Relaxed structures: P-3m1 BaMg2P2(0001) on P63/mmc GaSe(0001)

3 cells of BaMg2P2(0001) on 4 of GaSe(0001), with [01-10] along [11-20]; the film is strained by −0.3% and −0.3% in the plane and +0.2% along its normal. The learned potential PET-MAD placed the film on the substrate, for up to three pairs of terminations. DFT then relaxed up to 6 Å on each side of the interface, with the rest of the substrate held and the rest of the film rigid, and the same atoms of each slab alone.

The interface (9 Ba, 24 Ga, 18 Mg, 18 P and 24 Se atoms), relaxed in r2SCAN+rVV10:
93
Lattice="7.515 0 0 -3.7575 6.5082 0 0 0 57.6" pbc="T T F"
Se -0.001 2.173 6.583
Se 3.756 2.173 6.583
Se -1.88 5.427 6.583
Se 1.878 5.427 6.583
Ga 1.877 1.087 7.746
Ga 5.634 1.087 7.746
Ga -0.002 4.341 7.746
Ga 3.755 4.341 7.746
Ga 1.88 1.084 10.187
Ga 5.637 1.084 10.187
Ga 0.001 4.339 10.187
Ga 3.759 4.339 10.187
Se 0 2.169 11.348
Se 3.758 2.169 11.348
Se -1.879 5.423 11.348
Se 1.879 5.423 11.348
Se 1.879 1.085 14.608
Se 5.636 1.085 14.608
Se 0 4.339 14.608
Se 3.757 4.339 14.608
Ga 0 2.169 15.767
Ga 3.758 2.169 15.767
Ga -1.879 5.423 15.767
Ga 1.879 5.423 15.767
Ga 0 2.169 18.201
Ga 3.758 2.169 18.201
Ga -1.879 5.423 18.201
Ga 1.879 5.423 18.201
Se 1.879 1.085 19.36
Se 5.636 1.085 19.36
Se 0 4.339 19.36
Se 3.757 4.339 19.36
Se 0 2.169 22.62
Se 3.758 2.169 22.62
Se -1.879 5.423 22.62
Se 1.879 5.423 22.62
Ga 1.879 1.084 23.779
Ga 5.647 1.083 23.777
Ga -0.004 4.348 23.778
Ga 3.752 4.331 23.777
Ga 1.882 1.081 26.213
Ga 5.651 1.068 26.209
Ga 3.744 4.332 26.209
Ga 0.009 4.352 26.211
Se 3.78 2.135 27.375
Se 0.02 2.197 27.377
Se -1.911 5.418 27.378
Se 1.883 5.419 27.398
Mg 4.394 1.07 30.334
Mg 0.636 3.208 30.331
Mg -3.093 5.395 30.331
P 6.899 1.041 30.952
P 3.142 3.24 30.952
P -0.59 5.393 30.952
Ba 1.898 1.055 33.094
Ba -1.859 3.224 33.095
Ba 1.898 5.393 33.107
P 4.403 1.055 35.209
P 0.646 3.224 35.209
P -3.112 5.394 35.209
Mg -0.607 1.055 35.969
Mg 3.151 3.224 35.969
Mg -0.607 5.394 35.969
Mg 4.403 1.055 37.83
Mg 0.646 3.224 37.83
Mg -3.112 5.394 37.83
P -0.607 1.055 38.59
P 3.151 3.224 38.59
P -0.607 5.394 38.59
Ba 1.898 1.055 40.696
Ba -1.859 3.224 40.696
Ba 1.898 5.394 40.696
P 4.403 1.055 42.801
P 0.646 3.224 42.801
P -3.112 5.394 42.801
Mg -0.607 1.055 43.561
Mg 3.151 3.224 43.561
Mg -0.607 5.394 43.561
Mg 4.403 1.055 45.422
Mg 0.646 3.224 45.422
Mg -3.112 5.394 45.422
P -0.607 1.055 46.182
P 3.151 3.224 46.182
P -0.607 5.394 46.182
Ba 1.899 1.057 48.272
Ba -1.858 3.227 48.272
Ba 1.899 5.396 48.272
P 4.399 1.052 50.456
P 0.642 3.222 50.456
P 4.4 5.391 50.456
Mg 6.902 1.052 51.012
Mg 3.145 3.222 51.012
Mg -0.613 5.391 51.012

The strained slab of P-3m1 BaMg2P2(0001) alone (9 Ba, 18 Mg and 18 P atoms), relaxed in r2SCAN+rVV10:
45
Lattice="7.515 0 0 -3.7575 6.5082 0 0 0 34.56" pbc="T T F"
Mg 4.404 1.051 6.947
Mg 0.647 3.221 6.947
Mg -3.111 5.39 6.947
P -0.606 1.052 7.518
P 3.152 3.221 7.518
P -0.607 5.39 7.517
Ba 1.899 1.052 9.684
Ba -1.858 3.221 9.685
Ba 1.899 5.391 9.684
P 4.405 1.052 11.791
P 0.647 3.222 11.791
P -3.11 5.391 11.791
Mg -0.605 1.052 12.552
Mg 3.152 3.222 12.552
Mg -0.605 5.391 12.552
Mg 4.405 1.052 14.412
Mg 0.647 3.222 14.412
Mg -3.11 5.391 14.412
P -0.605 1.052 15.172
P 3.152 3.222 15.172
P -0.605 5.391 15.172
Ba 1.9 1.052 17.278
Ba -1.858 3.222 17.278
Ba 1.9 5.391 17.278
P 4.405 1.052 19.383
P 0.647 3.222 19.383
P -3.11 5.391 19.383
Mg -0.605 1.052 20.144
Mg 3.152 3.222 20.144
Mg -0.605 5.391 20.144
Mg 4.405 1.052 22.004
Mg 0.647 3.222 22.004
Mg -3.11 5.391 22.004
P -0.605 1.052 22.765
P 3.152 3.222 22.765
P -0.605 5.391 22.765
Ba 1.901 1.055 24.855
Ba -1.856 3.224 24.855
Ba 1.901 5.394 24.855
P 4.401 1.05 27.038
P 0.644 3.219 27.038
P 4.401 5.389 27.038
Mg 6.904 1.05 27.594
Mg 3.146 3.219 27.594
Mg -0.611 5.389 27.594
